Relaxed structures: Fm-3m NaCl(100) on I4/mcm SrS2(001)

5 cells of NaCl(100) on 2 of SrS2(001), with [031] along [1-10]; the film is strained by −1.7% and −1.7% in the plane and +0.9% along its normal. The learned potential PET-MAD placed the film on the substrate, for up to three pairs of terminations. DFT then relaxed up to 6 Å on each side of the interface, with the rest of the substrate held and the rest of the film rigid, and the same atoms of each slab alone.

The interface (35 Cl, 35 Na, 40 S and 20 Sr atoms), relaxed in r2SCAN+rVV10:
130
Lattice="6.1029 6.1029 0 -6.1029 6.1029 0 0 0 51.2" pbc="T T F"
S -2.317 5.364 6.583
S 3.786 5.364 6.583
S -3.787 6.848 6.583
S 2.316 6.848 6.583
Sr -3.047 3.053 8.207
Sr 0.003 6.098 8.198
Sr -3.047 9.156 8.207
Sr 0.003 12.201 8.198
S 0.743 2.308 10.053
S -0.744 3.8 10.06
S 0.743 8.41 10.053
S -0.744 9.903 10.06
S -3.799 5.358 10.159
S 2.304 5.358 10.159
S -2.304 6.846 10.159
S 3.799 6.846 10.159
Sr 0 0 12.027
Sr -3.051 3.051 12.027
Sr 3.051 3.051 12.027
Sr 0 6.103 12.027
S -0.743 2.308 13.936
S 0.743 3.795 13.936
S -2.308 5.359 13.936
S 3.795 5.359 13.936
S -3.795 6.846 13.936
S 2.308 6.846 13.936
S -0.743 8.411 13.936
S 0.743 9.898 13.936
Sr 0 0 15.845
Sr -3.051 3.051 15.845
Sr 3.051 3.051 15.845
Sr 0 6.103 15.845
S 0.743 2.308 17.754
S -0.743 3.795 17.754
S -3.795 5.359 17.754
S 2.308 5.359 17.754
S -2.308 6.846 17.754
S 3.795 6.846 17.754
S 0.743 8.411 17.754
S -0.743 9.898 17.754
Sr 0 0 19.663
Sr -3.051 3.051 19.663
Sr 3.051 3.051 19.663
Sr 0 6.103 19.663
S -2.328 5.346 21.391
S 3.815 5.372 21.377
S 2.288 6.813 21.381
S -3.77 6.875 21.397
S -0.79 8.456 21.746
S -0.688 2.23 21.784
S 0.685 3.849 21.771
S 0.823 9.833 21.753
Sr 3.111 3.568 23.566
Sr -5.528 6.107 23.597
Sr -0.532 6.054 23.588
Sr 3.008 8.561 23.603
S -3.105 5.033 24.979
S 4.118 5.984 24.988
S 2.035 6.112 24.993
S -2.947 7.113 24.983
Cl 0.059 9.102 27.12
Na -3.627 4.303 27.736
Na 4.857 5.423 27.735
Na 1.354 6.677 27.742
Na -2.367 7.806 27.734
Cl 2.506 4.097 27.818
Cl -1.044 5.449 27.791
Cl -4.955 6.655 27.805
Cl 3.707 8.011 27.802
Na 0.056 3.002 27.949
Cl -3.624 4.225 30.559
Na 2.499 4.209 30.566
Na -1.155 5.435 30.556
Cl 4.934 5.418 30.561
Na -4.831 6.661 30.561
Cl 1.285 6.679 30.561
Cl -2.361 7.871 30.559
Na 3.721 7.886 30.56
Na 0.059 9.1 30.557
Cl 0.057 2.997 30.659
Na 0.058 2.997 33.378
Na -3.603 4.217 33.378
Cl 2.5 4.218 33.378
Cl -1.162 5.438 33.378
Na 4.941 5.438 33.378
Cl -4.824 6.659 33.378
Na 1.279 6.659 33.378
Na -2.383 7.879 33.378
Cl 3.72 7.879 33.378
Cl 0.058 9.1 33.378
Cl 0.058 2.997 36.178
Cl -3.603 4.217 36.178
Na 2.5 4.218 36.178
Na -1.162 5.438 36.178
Cl 4.941 5.438 36.178
Na -4.824 6.659 36.178
Cl 1.279 6.659 36.178
Cl -2.383 7.879 36.178
Na 3.72 7.879 36.178
Na 0.058 9.1 36.178
Na 0.058 2.997 38.978
Na -3.603 4.217 38.978
Cl 2.5 4.218 38.978
Cl -1.162 5.438 38.978
Na 4.941 5.438 38.978
Cl -4.824 6.659 38.978
Na 1.279 6.659 38.978
Na -2.383 7.879 38.978
Cl 3.72 7.879 38.978
Cl 0.058 9.1 38.978
Cl 0.062 2.999 41.764
Cl -3.6 4.22 41.764
Na 2.509 4.224 41.796
Na -1.152 5.445 41.796
Cl 4.944 5.44 41.764
Na -4.814 6.665 41.796
Cl 1.283 6.661 41.764
Cl -2.379 7.881 41.764
Na 3.73 7.886 41.796
Na 0.068 9.106 41.796
Na 0.061 2.999 44.52
Na -3.601 4.22 44.52
Na 4.943 5.44 44.52
Na 1.281 6.661 44.52
Na -2.38 7.881 44.52
Cl 2.502 4.218 44.632
Cl -1.16 5.439 44.632
Cl -4.822 6.66 44.632
Cl 3.722 7.88 44.632
Cl 0.061 9.101 44.632

The strained slab of Fm-3m NaCl(100) alone (35 Cl and 35 Na atoms), relaxed in r2SCAN+rVV10:
70
Lattice="6.1029 6.1029 0 -6.1029 6.1029 0 0 0 30.24" pbc="T T F"
Cl 2.506 4.21 6.67
Cl -1.156 5.432 6.67
Cl -4.818 6.65 6.67
Cl 3.726 7.872 6.67
Cl 0.065 9.092 6.679
Na 0.064 2.99 6.786
Na -3.599 4.21 6.785
Na 4.947 5.43 6.785
Na 1.285 6.653 6.785
Na -2.376 7.873 6.785
Cl 0.064 2.989 9.53
Cl -3.597 4.209 9.532
Na 2.505 4.211 9.492
Na -1.158 5.431 9.491
Cl 4.946 5.432 9.532
Cl 1.284 6.65 9.532
Na -4.818 6.651 9.492
Cl -2.379 7.872 9.532
Na 3.725 7.872 9.492
Na 0.064 9.093 9.501
Na 0.063 2.989 12.317
Na -3.598 4.209 12.317
Cl 2.504 4.209 12.317
Cl -1.157 5.43 12.317
Na 4.946 5.43 12.317
Cl -4.819 6.651 12.317
Na 1.284 6.651 12.317
Na -2.378 7.871 12.317
Cl 3.725 7.871 12.317
Cl 0.063 9.092 12.317
Cl 0.063 2.989 15.117
Cl -3.598 4.209 15.117
Na 2.504 4.209 15.117
Na -1.157 5.43 15.117
Cl 4.946 5.43 15.117
Na -4.819 6.651 15.117
Cl 1.284 6.651 15.117
Cl -2.378 7.871 15.117
Na 3.725 7.871 15.117
Na 0.063 9.092 15.117
Na 0.063 2.989 17.917
Na -3.598 4.209 17.917
Cl 2.504 4.209 17.917
Cl -1.157 5.43 17.917
Na 4.946 5.43 17.917
Cl -4.819 6.651 17.917
Na 1.284 6.651 17.917
Na -2.378 7.871 17.917
Cl 3.725 7.871 17.917
Cl 0.063 9.092 17.917
Cl 0.067 2.991 20.702
Cl -3.595 4.212 20.702
Na 2.514 4.216 20.734
Na -1.148 5.437 20.734
Cl 4.949 5.432 20.702
Na -4.809 6.657 20.734
Cl 1.287 6.653 20.702
Cl -2.374 7.873 20.702
Na 3.735 7.878 20.734
Na 0.073 9.098 20.734
Na 0.066 2.991 23.459
Na -3.596 4.212 23.459
Na 4.948 5.432 23.459
Na 1.286 6.653 23.459
Na -2.376 7.873 23.459
Cl 2.507 4.21 23.571
Cl -1.155 5.431 23.571
Cl -4.817 6.651 23.571
Cl 3.727 7.872 23.571
Cl 0.066 9.093 23.571
